Relaxed point defects in SrNb2O4 (Pbcm)

Each is one defect in a periodic cell, named by the atoms that it adds and removes. Nearby atoms may have rearranged, and its site needn't be the most stable one. Unless it was free, the lattice is the bulk crystal's, which may come from another functional.

Sr in place of one Nb atom (Nb31O64Sr17, charge -1, atomic moments summing to 1.6 μB), loosely relaxed in r2SCAN:
112
Lattice="0 0 -11.7577 10.1831 0 -5.8788 0 -12.5365 0" pbc="T T T"
O 7.658 -10.731 -16.151
Nb 9.308 -9.445 -16.155
O 7.649 -8.115 -16.155
Sr 9.157 -6.238 -16.152
O 5.172 -10.756 -14.7
Nb 6.845 -9.407 -14.697
O 5.045 -4.475 -14.663
O 10.135 -4.476 -14.667
Nb 8.424 -3.137 -14.695
O 10.137 -1.798 -14.722
Nb 4.343 -9.363 -13.274
O 7.698 -10.693 -13.224
Nb 9.382 -9.374 -13.226
O 7.712 -8.078 -13.225
Sr 6.091 -6.327 -13.226
O 7.583 -4.423 -13.226
Nb 5.894 -3.104 -13.225
O 7.573 -1.816 -13.222
Sr 4.116 -0.036 -13.228
Sr 9.183 -0.044 -13.22
O 5.162 -10.746 -11.797
Sr 1.747 -9.416 -11.787
Nb 6.859 -9.409 -11.758
O 5.047 -4.476 -11.788
O 10.138 -4.483 -11.785
Nb 3.332 -3.141 -11.755
Nb 8.426 -3.142 -11.755
O 5.162 -8.072 -11.731
O 5.048 -1.806 -11.723
O 10.139 -1.799 -11.724
Sr 1.003 -12.471 -10.299
Sr 6.088 -12.49 -10.292
O 7.716 -10.74 -10.289
Nb 4.327 -9.455 -10.254
Nb 9.385 -9.443 -10.285
O 7.702 -8.125 -10.291
Sr 4.109 -6.25 -10.288
Sr 9.186 -6.237 -10.285
O 2.481 -4.467 -10.289
O 7.572 -4.469 -10.287
Nb 0.801 -3.174 -10.287
Nb 5.894 -3.18 -10.286
O 2.488 -1.86 -10.285
O 7.582 -1.859 -10.283
O 2.714 -10.818 -10.089
O 2.686 -8.105 -10.089
O 5.18 -10.766 -8.762
O 0.032 -10.749 -8.784
Nb 1.8 -9.429 -8.763
Nb 6.841 -9.41 -8.825
O 0.046 -8.084 -8.849
O 5.168 -8.058 -8.825
O 5.044 -4.483 -8.788
O 10.139 -4.485 -8.786
Nb 3.331 -3.146 -8.819
Nb 8.424 -3.146 -8.815
O 5.045 -1.809 -8.848
O 10.136 -1.806 -8.845
O 7.647 -10.699 -7.362
O 7.657 -8.088 -7.365
Sr 1.017 -6.332 -7.372
Sr 4.074 -0.043 -7.386
Sr 9.155 -0.047 -7.361
O 2.606 -10.702 -7.297
Nb 4.306 -9.376 -7.334
Nb 9.294 -9.372 -7.345
O 2.621 -8.089 -7.308
Sr 6.081 -6.315 -7.334
O 2.49 -4.425 -7.346
O 7.581 -4.426 -7.345
Nb 0.8 -3.106 -7.347
Nb 5.889 -3.11 -7.347
O 2.479 -1.824 -7.348
O 7.564 -1.826 -7.347
O 0.039 -10.755 -5.898
O 5.138 -10.771 -5.914
O 10.006 -10.822 -5.885
Nb 1.754 -9.408 -5.888
Nb 6.82 -9.407 -5.879
O 0.04 -8.062 -5.852
O 5.138 -8.045 -5.853
O 10.011 -7.999 -5.88
O 5.038 -4.482 -5.897
O 10.134 -4.476 -5.9
Nb 3.331 -3.143 -5.877
Nb 8.423 -3.142 -5.876
O 5.037 -1.803 -5.857
O 10.133 -1.804 -5.854
O 2.623 -10.722 -4.464
O 2.611 -8.115 -4.478
Sr 1.02 -12.487 -4.382
Sr 6.084 -12.503 -4.43
Nb 4.312 -9.439 -4.438
Sr 4.077 -6.238 -4.368
O 2.478 -4.461 -4.404
O 7.565 -4.458 -4.406
Nb 0.801 -3.177 -4.407
Nb 5.89 -3.174 -4.408
O 2.492 -1.857 -4.407
O 7.581 -1.857 -4.408
Nb 1.818 -9.384 -3.023
O 0.044 -8.076 -2.96
O 5.186 -8.053 -3.002
O 5.046 -1.801 -2.967
O 0.059 -10.723 -2.898
Nb 3.332 -3.137 -2.934
O 2.695 -10.727 -1.707
O 2.719 -7.987 -1.695
Sr 1.008 -6.341 -1.453
O 2.489 -4.42 -1.466
Nb 0.802 -3.106 -1.466
O 2.484 -1.815 -1.465

Sr in place of one Nb atom (Nb31O64Sr17, charge -3), loosely relaxed in r2SCAN:
112
Lattice="0 0 -11.7577 10.1831 0 -5.8788 0 -12.5365 0" pbc="T T T"
O 7.667 -10.751 -16.159
Nb 9.343 -9.448 -16.151
O 7.647 -8.107 -16.159
Sr 9.164 -6.271 -16.158
O 5.169 -10.773 -14.704
Nb 6.848 -9.413 -14.709
O 5.045 -4.474 -14.667
O 10.137 -4.473 -14.67
Nb 8.423 -3.141 -14.697
O 10.134 -1.802 -14.719
Nb 4.325 -9.364 -13.274
O 7.688 -10.7 -13.225
Nb 9.377 -9.375 -13.226
O 7.706 -8.075 -13.229
Sr 6.079 -6.351 -13.231
O 7.58 -4.427 -13.225
Nb 5.893 -3.105 -13.227
O 7.574 -1.819 -13.225
Sr 4.106 -0.012 -13.224
Sr 9.183 -0.026 -13.218
O 5.164 -10.754 -11.796
Sr 1.77 -9.413 -11.761
Nb 6.85 -9.409 -11.761
O 5.048 -4.473 -11.788
O 10.137 -4.481 -11.786
Nb 3.331 -3.142 -11.757
Nb 8.425 -3.142 -11.756
O 5.164 -8.065 -11.723
O 5.048 -1.809 -11.725
O 10.138 -1.801 -11.727
Sr 6.08 -12.467 -10.286
Sr 1.005 -12.428 -10.296
O 7.706 -10.742 -10.291
Nb 9.377 -9.442 -10.293
O 7.687 -8.117 -10.295
Sr 4.104 -6.272 -10.29
Sr 9.182 -6.256 -10.295
O 2.482 -4.461 -10.287
O 7.573 -4.465 -10.287
Nb 0.8 -3.17 -10.289
Nb 5.894 -3.177 -10.287
O 2.487 -1.86 -10.287
O 7.581 -1.855 -10.285
Nb 4.325 -9.453 -10.248
O 2.739 -10.859 -10.083
O 2.686 -8.07 -10.071
O 0.019 -10.769 -8.751
O 5.185 -10.774 -8.751
Nb 1.767 -9.428 -8.766
Nb 6.847 -9.405 -8.813
O 0.036 -8.07 -8.829
O 5.169 -8.044 -8.817
O 5.044 -4.478 -8.791
O 10.134 -4.481 -8.794
Nb 3.33 -3.143 -8.82
Nb 8.424 -3.143 -8.817
O 5.044 -1.809 -8.847
O 10.138 -1.81 -8.843
O 7.646 -10.709 -7.361
Nb 9.343 -9.37 -7.367
O 7.667 -8.068 -7.36
Sr 1.027 -6.357 -7.38
Sr 4.069 -0.019 -7.389
Sr 9.164 -0.011 -7.358
O 2.606 -10.714 -7.29
Nb 4.301 -9.374 -7.333
O 2.634 -8.07 -7.301
Sr 6.081 -6.335 -7.327
O 2.49 -4.423 -7.347
O 7.58 -4.424 -7.347
Nb 0.801 -3.107 -7.348
Nb 5.89 -3.109 -7.347
O 2.479 -1.823 -7.348
O 7.569 -1.825 -7.347
O 0.041 -10.763 -5.903
O 5.14 -10.773 -5.914
O 10.032 -10.849 -5.889
Nb 1.766 -9.407 -5.882
Nb 6.839 -9.409 -5.881
O 0.04 -8.053 -5.859
O 10.035 -7.971 -5.869
O 5.037 -4.479 -5.897
O 10.133 -4.472 -5.898
Nb 3.331 -3.141 -5.878
Nb 8.424 -3.141 -5.877
O 5.037 -1.803 -5.858
O 10.134 -1.81 -5.858
O 5.141 -8.044 -5.848
O 2.632 -10.741 -4.464
O 2.607 -8.102 -4.473
Sr 1.029 -12.46 -4.379
Sr 6.081 -12.483 -4.436
Nb 4.302 -9.442 -4.43
Sr 4.071 -6.261 -4.369
O 2.479 -4.459 -4.408
O 7.568 -4.458 -4.408
Nb 0.801 -3.175 -4.408
Nb 5.891 -3.174 -4.409
O 2.491 -1.859 -4.407
O 7.58 -1.858 -4.407
Nb 1.768 -9.388 -2.997
O 0.02 -8.049 -3.008
O 5.187 -8.044 -3.011
O 5.045 -1.805 -2.966
O 0.036 -10.745 -2.932
Nb 3.331 -3.14 -2.935
O 2.687 -10.751 -1.696
O 2.739 -7.961 -1.675
Sr 1.007 -6.393 -1.461
O 2.487 -4.423 -1.467
Nb 0.801 -3.113 -1.468
O 2.483 -1.822 -1.468

Sr in place of one Nb atom (Nb31O64Sr17, charge -2, atomic moments summing to 0.8 μB), loosely relaxed in r2SCAN:
112
Lattice="0 0 -11.7577 10.1831 0 -5.8788 0 -12.5365 0" pbc="T T T"
O 7.661 -10.737 -16.155
Nb 9.317 -9.447 -16.166
O 7.647 -8.115 -16.155
Sr 9.159 -6.254 -16.159
O 5.17 -10.762 -14.7
Nb 6.846 -9.41 -14.7
O 5.044 -4.475 -14.666
O 10.135 -4.476 -14.67
Nb 8.423 -3.14 -14.697
O 10.136 -1.801 -14.722
Nb 4.329 -9.362 -13.277
O 7.694 -10.696 -13.227
Nb 9.38 -9.374 -13.229
O 7.71 -8.076 -13.229
Sr 6.083 -6.339 -13.227
O 7.581 -4.426 -13.226
Nb 5.893 -3.105 -13.227
O 7.573 -1.817 -13.226
Sr 4.109 -0.023 -13.23
Sr 9.184 -0.035 -13.222
O 5.158 -10.749 -11.794
Sr 1.773 -9.409 -11.772
Nb 6.852 -9.409 -11.762
O 5.048 -4.475 -11.788
O 10.137 -4.481 -11.787
Nb 3.331 -3.143 -11.757
Nb 8.425 -3.141 -11.757
O 5.159 -8.07 -11.726
O 5.047 -1.807 -11.726
O 10.137 -1.8 -11.728
Sr 1.005 -12.455 -10.296
Sr 6.083 -12.479 -10.289
O 7.705 -10.74 -10.293
Nb 9.378 -9.443 -10.294
O 7.688 -8.122 -10.296
Sr 4.109 -6.259 -10.287
Sr 9.179 -6.247 -10.296
O 2.482 -4.465 -10.288
O 7.571 -4.464 -10.288
Nb 0.801 -3.173 -10.29
Nb 5.893 -3.176 -10.287
O 2.488 -1.861 -10.288
O 7.581 -1.856 -10.286
Nb 4.327 -9.454 -10.244
O 2.725 -10.833 -10.071
O 2.692 -8.092 -10.063
O 0.032 -10.755 -8.775
O 5.183 -10.769 -8.754
Nb 1.8 -9.43 -8.751
Nb 6.85 -9.407 -8.814
O 0.048 -8.082 -8.846
O 5.17 -8.053 -8.818
O 5.044 -4.479 -8.79
O 10.134 -4.483 -8.793
Nb 3.331 -3.144 -8.821
Nb 8.423 -3.143 -8.817
O 5.044 -1.807 -8.847
O 10.136 -1.809 -8.844
O 7.65 -10.705 -7.361
Nb 9.337 -9.371 -7.368
O 7.667 -8.075 -7.362
Sr 1.021 -6.343 -7.375
Sr 4.074 -0.032 -7.383
Sr 9.162 -0.024 -7.358
O 2.608 -10.705 -7.283
Nb 4.308 -9.375 -7.327
O 2.627 -8.083 -7.296
Sr 6.085 -6.325 -7.33
O 2.49 -4.424 -7.348
O 7.58 -4.424 -7.347
Nb 0.8 -3.107 -7.349
Nb 5.89 -3.108 -7.348
O 2.479 -1.823 -7.349
O 7.568 -1.824 -7.347
O 0.041 -10.758 -5.906
O 5.141 -10.771 -5.91
O 10.026 -10.824 -5.882
Nb 1.762 -9.407 -5.87
Nb 6.833 -9.408 -5.884
O 0.04 -8.059 -5.86
O 10.023 -7.994 -5.865
O 5.037 -4.48 -5.899
O 10.133 -4.476 -5.901
Nb 3.33 -3.142 -5.878
Nb 8.423 -3.142 -5.879
O 5.038 -1.802 -5.858
O 10.134 -1.808 -5.857
O 5.141 -8.045 -5.847
O 2.626 -10.734 -4.456
O 2.609 -8.107 -4.467
Sr 1.022 -12.472 -4.384
Sr 6.083 -12.493 -4.431
Nb 4.303 -9.441 -4.43
Sr 4.072 -6.249 -4.369
O 2.477 -4.461 -4.407
O 7.566 -4.459 -4.409
Nb 0.8 -3.176 -4.409
Nb 5.889 -3.174 -4.409
O 2.49 -1.858 -4.407
O 7.581 -1.858 -4.408
Nb 1.77 -9.387 -3
O 0.022 -8.054 -3.003
O 5.185 -8.05 -3.006
O 5.044 -1.803 -2.967
O 0.039 -10.742 -2.929
Nb 3.33 -3.14 -2.937
O 2.696 -10.729 -1.69
O 2.732 -7.98 -1.678
Sr 1.002 -6.375 -1.467
O 2.487 -4.424 -1.468
Nb 0.8 -3.112 -1.469
O 2.483 -1.82 -1.468

Sr in place of one O atom (Nb32O63Sr17, charge +2), loosely relaxed in r2SCAN:
112
Lattice="0 0 -11.7577 10.1831 0 -5.8788 0 -12.5365 0" pbc="T T T"
O 7.738 -10.663 -16.195
Nb 9.402 -9.412 -16.18
O 7.716 -8.086 -16.182
Sr 9.216 -6.207 -16.177
O 5.176 -10.721 -14.708
Nb 6.87 -9.374 -14.726
O 5.035 -4.475 -14.653
O 10.153 -4.464 -14.67
Nb 8.433 -3.144 -14.691
O 10.111 -1.841 -14.702
Sr 4.301 -0.033 -13.389
O 7.692 -10.69 -13.299
Nb 9.39 -9.382 -13.268
O 2.616 -8.089 -13.262
O 2.598 -10.746 -13.206
Nb 4.292 -9.373 -13.242
O 7.716 -8.085 -13.235
Sr 6.103 -6.312 -13.236
O 7.591 -4.421 -13.216
Nb 5.903 -3.102 -13.223
O 7.588 -1.824 -13.236
Sr 8.377 -12.503 -11.967
O 5.124 -10.761 -11.803
Nb 1.751 -9.367 -11.771
Nb 6.84 -9.409 -11.784
O 0.049 -8.035 -11.757
O 10.144 -4.464 -11.76
O 5.043 -4.441 -11.773
Nb 8.432 -3.142 -11.758
O 10.146 -1.74 -11.755
O 5.134 -8.07 -11.749
Nb 3.34 -3.089 -11.74
O 5.056 -1.751 -11.734
Sr 1.625 -0.015 -11.532
O 7.656 -10.803 -10.306
O 2.565 -10.709 -10.277
Nb 9.38 -9.477 -10.31
Nb 4.278 -9.419 -10.301
O 7.698 -8.153 -10.321
O 2.6 -8.083 -10.319
Sr 4.08 -6.196 -10.296
Sr 9.158 -6.236 -10.284
O 2.481 -4.405 -10.28
O 7.568 -4.43 -10.281
Nb 0.799 -3.127 -10.279
Nb 5.893 -3.143 -10.283
O 7.567 -1.774 -10.316
Sr 5.805 -12.482 -10.16
O 2.494 -1.78 -10.225
O 5.136 -8.05 -8.865
O 5.11 -10.706 -8.766
Nb 6.839 -9.394 -8.84
Nb 1.754 -9.346 -8.846
O 0.049 -8.031 -8.848
O 5.037 -4.45 -8.794
O 10.134 -4.441 -8.796
Nb 3.329 -3.109 -8.8
Nb 8.419 -3.109 -8.821
O 5.035 -1.791 -8.8
O 10.122 -1.761 -8.837
Sr 0.925 -12.424 -7.985
O 2.615 -10.718 -7.4
O 7.663 -10.65 -7.36
Nb 4.293 -9.344 -7.355
Nb 9.375 -9.346 -7.373
O 7.704 -8.059 -7.398
Sr 6.093 -6.301 -7.354
O 7.593 -4.413 -7.364
Sr 9.026 -0.022 -7.359
O 2.605 -8.077 -7.341
Sr 1.002 -6.308 -7.328
O 2.497 -4.397 -7.336
Nb 0.798 -3.109 -7.336
Nb 5.893 -3.115 -7.334
O 7.54 -1.819 -7.336
O 2.477 -1.741 -7.322
Sr 4.256 -0.037 -7.194
O 0.072 -10.862 -5.97
O 5.176 -10.714 -5.897
Nb 1.76 -9.433 -5.898
Nb 6.86 -9.354 -5.896
O 0.045 -8.109 -5.869
O 5.131 -8.043 -5.859
O 5.037 -4.483 -5.899
O 10.164 -4.442 -5.91
Nb 3.34 -3.129 -5.86
Nb 8.431 -3.146 -5.881
O 10.106 -1.771 -5.872
O 5.079 -1.818 -5.812
Sr 6.266 -12.489 -4.386
O 2.646 -10.734 -4.424
Nb 4.301 -9.427 -4.422
O 2.589 -8.147 -4.425
Sr 4.064 -6.227 -4.405
O 7.587 -4.47 -4.406
O 2.473 -4.438 -4.388
Nb 5.907 -3.201 -4.403
Nb 0.804 -3.144 -4.402
O 7.594 -1.897 -4.412
O 2.519 -1.846 -4.401
Sr 1.113 -12.498 -4.256
Nb 1.76 -9.421 -2.952
O 0.055 -8.083 -3.003
O 5.136 -8.062 -2.974
O 5.089 -1.816 -2.995
O 0.037 -10.759 -2.903
Nb 3.343 -3.117 -2.931
Sr 1.026 -6.289 -1.504
O 2.496 -4.366 -1.451
Nb 0.801 -3.069 -1.472
O 2.498 -1.71 -1.457
O 0.039 -10.698 -0.049

Sr in place of one O atom (Nb32O63Sr17, charge -2), loosely relaxed in r2SCAN:
112
Lattice="0 0 -11.7577 10.1831 0 -5.8788 0 -12.5365 0" pbc="T T T"
O 7.74 -10.765 -16.17
Nb 9.409 -9.409 -16.162
O 7.715 -8.104 -16.17
Sr 9.234 -6.177 -16.159
Sr 9.535 -0.073 -16.146
O 5.175 -10.726 -14.686
Nb 6.88 -9.397 -14.693
O 5.167 -8.056 -14.719
O 5.092 -4.497 -14.676
Nb 8.435 -3.134 -14.671
O 10.146 -4.482 -14.631
O 10.099 -1.769 -14.611
Sr 4.17 -0.05 -13.404
O 2.634 -10.705 -13.229
O 7.715 -10.697 -13.225
Nb 4.312 -9.372 -13.219
Nb 9.404 -9.367 -13.215
O 2.634 -8.091 -13.212
O 7.733 -8.075 -13.226
Sr 6.12 -6.305 -13.218
O 7.605 -4.432 -13.21
Nb 5.906 -3.111 -13.218
O 2.525 -1.817 -13.212
O 7.579 -1.793 -13.188
Sr 9.209 -0.058 -12.985
O 5.162 -10.759 -11.789
Nb 1.77 -9.427 -11.753
Nb 6.87 -9.404 -11.758
O 5.113 -4.562 -11.776
O 10.146 -4.495 -11.77
Nb 3.342 -3.242 -11.787
O 0.072 -8.066 -11.735
O 5.154 -8.071 -11.728
Nb 8.428 -3.155 -11.741
O 4.968 -1.751 -11.725
O 10.169 -1.816 -11.681
Sr 2.89 -0.528 -10.527
Sr 6.214 -12.504 -10.3
O 2.594 -10.718 -10.269
O 7.751 -10.718 -10.287
Nb 4.308 -9.447 -10.285
Nb 9.411 -9.424 -10.284
O 2.608 -8.141 -10.286
O 7.708 -8.117 -10.29
Sr 4.083 -6.22 -10.28
Sr 9.181 -6.212 -10.284
O 2.44 -4.498 -10.276
O 7.561 -4.473 -10.275
Nb 5.845 -3.18 -10.29
Nb 0.833 -3.087 -10.281
O 7.595 -1.868 -10.283
O 10.175 -1.816 -8.872
O 4.981 -1.746 -8.867
O 5.163 -10.755 -8.793
O 0.035 -10.74 -8.779
Nb 1.769 -9.422 -8.809
Nb 6.871 -9.405 -8.82
O 0.073 -8.06 -8.836
O 5.159 -8.069 -8.848
O 5.082 -4.528 -8.79
O 10.142 -4.501 -8.79
Nb 3.32 -3.188 -8.794
Nb 8.432 -3.152 -8.822
Sr 9.201 -0.057 -7.572
O 7.714 -10.693 -7.35
Nb 4.312 -9.37 -7.354
O 2.634 -8.084 -7.356
O 7.73 -8.079 -7.355
Sr 6.119 -6.298 -7.359
O 7.595 -4.422 -7.35
Nb 5.899 -3.099 -7.363
O 7.579 -1.795 -7.377
O 2.627 -10.691 -7.334
Nb 9.402 -9.37 -7.349
Sr 1.015 -6.304 -7.341
O 2.492 -4.47 -7.281
Nb 0.833 -3.115 -7.338
O 2.507 -1.829 -7.303
Sr 4.109 -0.062 -7.286
O 0.09 -10.736 -5.879
O 5.161 -10.732 -5.91
Nb 1.791 -9.394 -5.87
Nb 6.877 -9.397 -5.882
O 5.167 -8.056 -5.861
O 5.083 -4.489 -5.904
O 10.147 -4.481 -5.926
Nb 3.359 -3.163 -5.864
Nb 8.446 -3.13 -5.903
O 10.121 -1.766 -5.939
O 0.075 -8.057 -5.844
O 5.064 -1.798 -5.842
Sr 1.113 -12.517 -4.401
Sr 6.006 -12.496 -4.445
O 2.66 -10.719 -4.403
Nb 4.32 -9.417 -4.41
O 2.629 -8.106 -4.406
Sr 4.119 -6.211 -4.407
O 2.501 -4.49 -4.402
O 7.603 -4.451 -4.41
Nb 0.828 -3.198 -4.399
Nb 5.931 -3.173 -4.418
O 2.528 -1.87 -4.396
O 7.618 -1.778 -4.415
O 0.075 -8.06 -2.965
O 5.079 -1.815 -2.991
O 0.088 -10.735 -2.93
Nb 1.791 -9.398 -2.933
Nb 3.365 -3.167 -2.941
Sr 1.007 -6.311 -1.468
O 2.493 -4.497 -1.544
Nb 0.84 -3.119 -1.465
O 0.039 -10.746 -0.022

Sr in place of one O atom (Nb32O63Sr17, charge -4), loosely relaxed in r2SCAN:
112
Lattice="0 0 -11.7577 10.1831 0 -5.8788 0 -12.5365 0" pbc="T T T"
O 7.72 -10.742 -16.19
Nb 9.388 -9.407 -16.197
Sr 8.953 -6.204 -16.11
O 5.12 -10.764 -14.674
Nb 6.836 -9.413 -14.718
O 10.105 -4.511 -14.669
Nb 8.405 -3.098 -14.668
O 10.098 -1.704 -14.646
O 7.698 -10.688 -13.276
Nb 9.39 -9.351 -13.27
O 7.703 -8.062 -13.263
Sr 6.087 -6.291 -13.3
O 2.587 -10.691 -13.247
Nb 4.278 -9.369 -13.238
O 2.465 -4.521 -13.154
O 7.577 -4.411 -13.205
Nb 5.893 -3.068 -13.213
O 7.558 -1.762 -13.193
Sr 4.048 -0.079 -13.192
Sr 9.179 -0.035 -13.206
O 5.134 -10.763 -11.807
Nb 1.762 -9.368 -11.774
Nb 6.85 -9.424 -11.791
O 5.175 -8.072 -11.775
O 0.052 -7.973 -11.775
O 5.125 -4.458 -11.816
O 10.111 -4.465 -11.778
Nb 3.365 -3.15 -11.738
Nb 8.415 -3.107 -11.737
O 10.122 -1.768 -11.703
O 5.098 -1.73 -11.708
Sr 1.803 -5.844 -10.808
Sr 9.083 -6.219 -10.413
Sr 1.018 -12.509 -10.287
Sr 6.086 -12.507 -10.277
O 7.712 -10.767 -10.325
O 2.628 -10.718 -10.321
Nb 9.365 -9.46 -10.329
Nb 4.314 -9.438 -10.294
O 2.699 -8.057 -10.3
O 7.664 -8.136 -10.316
O 7.545 -4.439 -10.263
Nb 5.878 -3.13 -10.265
O 7.599 -1.816 -10.254
Sr 4.732 -6.202 -10.226
Nb 0.75 -3.093 -10.242
O 2.513 -1.882 -10.245
O 10.169 -8.092 -8.928
O 0.068 -7.99 -8.892
O 5.133 -10.776 -8.799
O 0.059 -10.722 -8.833
Nb 1.774 -9.379 -8.843
Nb 6.851 -9.437 -8.833
O 5.182 -8.1 -8.803
O 10.076 -4.469 -8.802
Nb 3.326 -3.26 -8.807
Nb 8.418 -3.112 -8.789
O 5.055 -1.773 -8.827
O 10.131 -1.779 -8.824
O 5.154 -4.462 -8.709
O 2.589 -10.706 -7.385
O 7.685 -10.718 -7.366
Nb 9.372 -9.373 -7.371
O 7.694 -8.092 -7.373
Nb 0.788 -3.086 -7.353
Sr 4.053 -0.095 -7.373
Sr 9.189 -0.049 -7.361
Nb 4.292 -9.4 -7.347
O 2.629 -8.097 -7.346
Sr 1.073 -6.279 -7.314
O 7.58 -4.396 -7.303
Nb 5.889 -3.068 -7.312
O 2.43 -1.801 -7.299
O 7.561 -1.771 -7.322
Sr 6.119 -6.294 -7.233
O 2.472 -4.411 -7.222
O 0.047 -10.759 -5.947
O 5.123 -10.789 -5.918
Nb 1.746 -9.419 -5.9
Nb 6.837 -9.437 -5.895
O 0.038 -8.064 -5.884
O 5.129 -8.083 -5.853
O 5.036 -4.458 -5.864
O 10.118 -1.71 -5.872
O 10.104 -4.534 -5.849
Nb 3.31 -3.117 -5.832
Nb 8.419 -3.099 -5.841
O 5.018 -1.752 -5.818
Sr 0.989 -12.512 -4.416
Sr 6.075 -12.487 -4.397
O 2.608 -10.756 -4.434
Nb 4.274 -9.457 -4.414
O 2.578 -8.12 -4.429
O 7.646 -8.13 -4.449
Sr 4.061 -6.215 -4.419
O 2.432 -4.491 -4.365
O 7.508 -4.416 -4.378
Nb 0.773 -3.165 -4.388
Nb 5.862 -3.129 -4.381
O 2.465 -1.846 -4.355
O 7.564 -1.806 -4.38
Nb 1.733 -9.42 -2.955
O 5.126 -8.055 -2.994
O 0.032 -10.772 -2.945
O 5.029 -4.474 -2.906
Nb 3.302 -3.152 -2.898
O 5.012 -1.762 -2.94
Sr 0.905 -6.32 -1.84
O 2.603 -8.034 -1.503
O 2.419 -1.79 -1.477
Nb 0.795 -3.103 -1.405
O 0.06 -10.731 -0.045

Sr in place of one O atom (Nb32O63Sr17, charge +1, atomic moments summing to 0.8 μB), loosely relaxed in r2SCAN:
112
Lattice="0 0 -11.7577 10.1831 0 -5.8788 0 -12.5365 0" pbc="T T T"
O 7.709 -10.677 -16.18
O 7.718 -8.095 -16.166
Sr 9.219 -6.232 -16.168
Nb 9.401 -9.455 -16.131
O 5.161 -10.727 -14.705
Nb 6.852 -9.374 -14.712
O 5.034 -4.476 -14.662
O 10.155 -4.462 -14.673
Nb 8.436 -3.143 -14.695
O 10.114 -1.836 -14.705
Sr 4.308 -0.028 -13.389
O 7.625 -10.693 -13.275
Nb 9.349 -9.41 -13.274
O 2.608 -8.097 -13.254
O 2.597 -10.755 -13.199
Nb 4.284 -9.375 -13.235
O 7.696 -8.081 -13.22
Sr 6.093 -6.32 -13.237
O 7.589 -4.424 -13.224
Nb 5.902 -3.105 -13.229
O 7.585 -1.83 -13.241
Sr 8.4 -12.489 -12.022
O 5.12 -10.768 -11.797
Nb 6.828 -9.405 -11.769
O 10.146 -4.464 -11.766
O 5.043 -4.442 -11.776
Nb 8.433 -3.144 -11.764
O 10.141 -1.752 -11.75
Nb 1.75 -9.377 -11.749
O 5.129 -8.06 -11.745
O 0.055 -8.047 -11.737
Nb 3.34 -3.092 -11.747
O 5.058 -1.753 -11.737
Sr 1.641 -0.006 -11.559
O 7.661 -10.805 -10.3
O 2.587 -10.728 -10.265
Nb 9.38 -9.477 -10.306
Nb 4.288 -9.416 -10.295
O 2.622 -8.067 -10.348
O 7.699 -8.15 -10.307
Sr 4.091 -6.202 -10.289
Sr 9.168 -6.249 -10.284
O 2.484 -4.404 -10.283
O 7.572 -4.433 -10.284
Nb 0.8 -3.126 -10.28
Nb 5.896 -3.142 -10.287
O 7.572 -1.778 -10.323
Sr 5.83 -12.471 -10.161
O 2.493 -1.781 -10.235
O 5.149 -8.041 -8.86
O 5.119 -10.706 -8.757
Nb 6.845 -9.394 -8.828
Nb 1.788 -9.321 -8.85
O 0.043 -8.045 -8.83
O 5.04 -4.447 -8.795
O 10.137 -4.446 -8.798
Nb 3.329 -3.105 -8.802
Nb 8.422 -3.109 -8.825
O 5.037 -1.787 -8.806
O 10.126 -1.762 -8.84
Sr 0.95 -12.332 -8.134
O 2.629 -10.702 -7.398
Nb 9.377 -9.355 -7.353
O 7.713 -8.057 -7.382
O 7.593 -4.411 -7.366
Sr 9.034 -0.016 -7.359
O 7.661 -10.658 -7.348
Nb 4.303 -9.333 -7.345
O 2.632 -8.044 -7.304
Sr 0.995 -6.322 -7.325
Sr 6.096 -6.309 -7.347
O 2.492 -4.393 -7.341
Nb 0.799 -3.1 -7.341
Nb 5.893 -3.11 -7.34
O 7.544 -1.817 -7.341
O 2.474 -1.736 -7.329
Sr 4.244 -0.021 -7.201
O 0.068 -10.859 -5.959
O 5.172 -10.715 -5.89
Nb 1.753 -9.42 -5.911
Nb 6.863 -9.357 -5.881
O 0.046 -8.104 -5.859
O 5.036 -4.48 -5.904
O 10.164 -4.445 -5.909
Nb 3.337 -3.124 -5.87
Nb 8.433 -3.145 -5.885
O 10.112 -1.771 -5.877
O 5.141 -8.035 -5.845
O 5.077 -1.815 -5.819
Sr 6.249 -12.484 -4.392
O 2.64 -10.733 -4.429
Nb 4.294 -9.425 -4.416
O 2.581 -8.144 -4.414
Sr 4.058 -6.235 -4.414
O 7.592 -4.471 -4.412
O 2.476 -4.434 -4.396
Nb 5.909 -3.2 -4.409
Nb 0.804 -3.144 -4.406
O 7.594 -1.895 -4.417
O 2.516 -1.842 -4.405
Sr 1.099 -12.487 -4.291
O 0.053 -8.085 -2.988
O 5.122 -8.052 -2.968
O 5.088 -1.817 -2.998
O 0.035 -10.768 -2.897
Nb 1.754 -9.428 -2.948
Nb 3.342 -3.116 -2.936
Sr 1.023 -6.309 -1.488
O 2.496 -4.372 -1.457
Nb 0.802 -3.072 -1.475
O 2.501 -1.715 -1.463
O 0.033 -10.724 -0.034
